Relaxed structures from a DFT study of interstitial H in a stack of amorphous Al2O3 between TiN(001) electrodes

They can include metastable forms and reference structures, such as a clean host or a free molecule. Learned potentials proposed many of the starting structures, and made any amorphous part.

A periodic cell (Al68N65O102Ti65), relaxed in HSE06:
300
Lattice="10.79 0 0 0 10.79 0 0.0712 -0.8978 25.9764" pbc="T T T"
N 10.765 0.997 -0.002
Ti 6.304 2.261 0.015
Ti 3.821 3.954 0.014
N 5.034 8.551 0.034
N 6.65 0.174 0.068
Ti 8.659 0.591 0.085
Ti 2.054 1.384 0.126
N 8.268 2.698 0.051
Ti 10.241 3.076 0.069
Ti 5.441 6.504 0.104
N 7.457 6.897 0.135
Ti 9.507 7.306 0.064
N 0.809 7.678 0.079
Ti 2.876 8.118 0.137
N 9.088 9.32 0.083
Ti 0.316 9.668 0.131
Ti 4.639 10.557 0.128
Ti 7.094 8.958 0.204
Ti 3.313 6.007 2.001
Ti 0.016 1.064 2.13
N 2.055 1.475 2.13
Ti 4.096 1.904 2.082
N 6.211 2.299 2.098
N 10.36 3.135 2.11
Ti 1.636 3.525 2.079
N 3.726 3.959 2.07
Ti 5.813 4.385 2.143
N 7.871 4.78 2.123
Ti 9.927 5.209 2.129
N 1.227 5.618 2.074
N 5.387 6.446 2.144
N 2.892 8.105 2.144
Ti 2.478 10.205 2.099
N 4.546 10.603 2.134
Ti 6.61 0.232 2.179
N 8.711 0.642 2.159
Ti 8.312 2.721 2.153
Ti 7.459 6.858 2.185
N 9.536 7.275 2.155
Ti 0.816 7.68 2.176
Ti 4.986 8.511 2.169
N 7.04 8.945 2.176
Ti 9.123 9.329 2.211
N 0.414 9.755 2.16
N 10.777 1.075 4.228
Ti 2.047 1.492 4.184
N 4.144 1.908 4.212
Ti 6.259 2.302 4.226
N 8.289 2.734 4.231
Ti 10.323 3.157 4.196
N 1.653 3.567 4.205
Ti 3.753 3.993 4.211
N 5.801 4.394 4.215
N 9.95 5.222 4.224
N 3.311 6.045 4.217
Ti 5.342 6.484 4.217
Ti 2.903 8.118 4.238
N 4.975 8.547 4.229
N 2.475 10.211 4.218
Ti 4.53 10.613 4.215
N 6.631 0.243 4.264
Ti 8.717 0.697 4.27
Ti 7.856 4.767 4.278
Ti 1.271 5.646 4.271
N 7.462 6.881 4.259
Ti 9.535 7.271 4.286
N 0.809 7.708 4.262
Ti 7.031 8.985 4.293
N 9.113 9.373 4.298
Ti 0.423 9.781 4.259
N 4.548 -0.151 6.318
Ti 6.629 0.234 6.341
Ti 10.79 1.095 6.332
N 2.064 1.508 6.303
Ti 4.13 1.964 6.329
N 6.219 2.332 6.311
Ti 8.287 2.752 6.337
Ti 1.677 3.585 6.326
N 3.721 3.994 6.274
Ti 5.753 4.401 6.28
N 7.884 4.829 6.338
Ti 10.009 5.269 6.319
N 1.244 5.665 6.345
N 5.38 6.481 6.333
N 2.884 8.14 6.335
Ti 4.965 8.544 6.302
N 0.402 9.815 6.324
Ti 2.461 10.253 6.333
N 8.707 0.685 6.363
N 10.376 3.185 6.357
Ti 3.297 6.004 6.392
Ti 7.495 6.935 6.376
N 9.549 7.312 6.382
Ti 0.789 7.74 6.358
N 7.04 8.974 6.351
Ti 9.117 9.381 6.365
Ti 4.449 -0.204 8.339
Ti 1.979 1.512 8.345
Ti 6.306 2.387 8.331
Ti 3.817 3.978 8.299
Ti 7.896 4.758 8.344
Ti 0.45 9.891 8.328
Ti 8.783 0.804 8.394
N 5.822 4.396 8.387
N 9.95 5.288 8.413
Ti 1.241 5.664 8.37
Ti 5.395 6.526 8.37
Ti 9.501 7.254 8.408
Ti 3.003 8.211 8.372
N 4.976 8.576 8.431
Ti 6.916 9.012 8.364
N 6.618 0.294 8.508
N 10.787 1.129 8.478
N 4.134 1.931 8.485
N 8.305 2.773 8.505
Ti 10.299 3.215 8.452
N 1.659 3.62 8.496
N 9.108 9.418 8.535
N 2.45 10.266 8.452
N 3.377 6.056 8.567
N 7.446 6.916 8.58
N 0.8 7.744 8.652
O 3.613 3.862 10.424
O 4.636 0.011 10.451
Al 6.569 0.276 10.459
O 2.17 1.726 10.478
Al 4.137 1.974 10.483
O 6.07 2.258 10.459
O 10.623 3.587 10.52
Al 1.658 3.661 10.54
Al 3.645 5.74 10.491
O 5.439 6.387 10.525
Al 7.377 6.811 10.525
Al 1.074 8.173 10.49
O 2.853 8.276 10.462
O 7.088 9.159 10.489
Al 9.005 9.43 10.522
O 0.231 9.784 10.5
O 8.522 0.472 10.572
O 7.871 4.978 10.574
O 1.716 5.58 10.646
O 9.199 7.513 10.627
Al 1.205 0.364 11.19
Al 6.806 3.66 11.316
Al 3.79 9.478 11.376
Al 9.364 4.346 11.465
O 10.745 1.258 12.05
O 8.321 2.941 11.961
Al 8.926 1.274 12.129
O 0.663 7.617 12.112
O 3.575 6.163 12.243
O 2.424 10.321 12.17
O 6.61 0.137 12.264
O 4.288 1.955 12.298
O 7.166 7.211 12.279
Al 1.797 6.166 12.388
O 5.008 8.645 12.414
Al 6.883 9.066 12.438
O 8.822 9.229 12.442
O 1.707 3.657 12.485
O 5.93 4.624 12.519
Al 5.404 6.501 12.473
Al 9.599 7.383 12.503
O 9.802 5.531 12.704
Al 0.651 2.347 13.223
Al 3.148 2.867 13.218
Al 5.449 0.965 13.293
O 8.967 0.735 13.834
O 2.092 1.572 13.836
O 1.216 6.149 14.036
Al 2.551 -0.269 14.072
O 4.423 -0.247 14.079
O 10.182 3.122 14.126
Al 5.801 3.887 14.124
O 6.186 2.229 14.175
O 5.388 6.975 14.243
O 2.728 8.588 14.213
O 9.823 8.045 14.329
Al 4.492 8.584 14.268
Al 8.901 9.758 14.313
O 3.986 3.877 14.388
Al 0.041 4.839 14.423
Al 1.018 8.072 14.516
O 7.077 9.499 14.477
O 0.778 10.009 14.644
O 6.858 4.826 15.166
Al 9.339 1.647 15.312
Al 6.666 6.65 15.505
O 1.318 4.029 15.645
O 9.711 5.391 15.659
Al 3.092 4.274 15.865
O 2.697 0.357 15.987
O 9.082 -0.227 16.106
Al 0.932 0.113 16.147
Al 9.443 7.194 16.062
O 4.876 8.777 16.082
Al 6.286 9.867 16.074
O 0.076 1.668 16.249
O 8.205 2.674 16.244
Al 8.287 4.49 16.178
O 0.649 7.514 16.167
O 3.301 5.95 16.309
O 5.818 0.816 16.533
Al 4.054 1.167 16.741
O 3.669 2.926 16.924
O 5.685 6.389 17.008
Al 1.79 6.266 17.143
Al 0.739 3.108 17.17
Al 4.207 7.453 17.198
Al 6.847 2.089 17.293
O 7.077 9.491 17.65
O 7.981 5.147 17.722
O 9.594 8.254 17.706
Al 8.841 9.844 17.744
O 0.941 10.123 17.748
O 2.535 7.804 17.801
O 1.888 4.49 18.011
Al 0.713 8.279 18.015
O 6.006 3.399 18.11
Al 6.315 5.174 18.099
O 10.166 3.653 18.291
O 0.466 6.458 18.252
O 3.865 0.654 18.407
O 1.614 2.032 18.356
Al 2.097 0.365 18.625
O 7.892 1.423 18.63
Al 2.956 3.201 18.618
O 4.875 7.848 18.902
Al 6.314 8.787 19.105
Al 8.922 2.775 19.225
Al 10.83 5.113 19.153
O 9.133 10.086 19.512
O 5.486 5.325 19.688
O 0.441 8.441 19.868
O 7.544 7.941 20.03
Al 9.428 7.929 20.024
O 5.774 -0.629 20.051
Al 7.054 0.608 20.099
O 9.565 6.036 20.081
Al 4.357 0.629 20.212
O 5.784 1.756 20.204
O 3.768 3.205 20.162
Al 5.775 3.531 20.172
O 7.794 3.727 20.211
O 2.484 0.161 20.274
Al 4.604 6.76 20.274
O 10.017 1.953 20.398
O 0.98 4.422 20.537
O 2.851 6.754 20.567
Al 9.655 0.252 20.921
Al 1.718 8.105 21.027
Al 8.633 4.995 21.123
Al 0.232 3.034 21.429
Al 1.895 5.559 21.533
O 7.981 0.356 21.589
O 5.351 7.492 21.693
Al 7.309 7.664 21.823
O 9.171 8.091 21.878
O 0.161 0.046 22.048
Al 2.029 0.358 21.98
O 3.951 1.041 22.019
O 5.553 3.674 22.013
O 1.704 2.32 22.115
Al 3.773 3.045 22.058
O 9.782 4.083 22.142
O 7.462 5.868 22.07
O 0.915 6.904 22.119
O 2.396 9.285 22.113
O 3.15 4.792 22.457
Al 6.585 4.657 23.09
Al 10.382 7.589 23.094
O 6.759 8.849 23.144
Al 7.399 -0.199 23.235
Al 4.99 8.265 23.263
Al 4.412 0.866 23.822
O 3.381 7.405 23.842
Al 10.704 0.101 23.896
O 1.951 0.309 23.895
O 6.203 0.938 23.886
O 3.559 2.612 23.89
Al 9.854 4.467 23.915
Al 3.702 5.622 23.908
Al 2.423 9.178 23.92
O 4.277 9.771 23.92
O 10.662 1.967 24.037
Al 1.6 2.612 23.992
O 7.982 4.054 24.024
O 0.962 4.344 23.978
O 5.453 5.644 23.991
O 9.718 6.281 24.037
O 0.488 8.897 24.001
O 8.935 -0.265 24.055
N 3.365 5.147 25.728
N 4.217 0.939 25.88
N 9.968 4.28 25.935
N 2.526 9.238 25.916
N 1.736 2.585 25.954
N 5.868 3.461 25.973
Ti 7.86 3.843 25.968
Ti 1.276 4.796 25.96
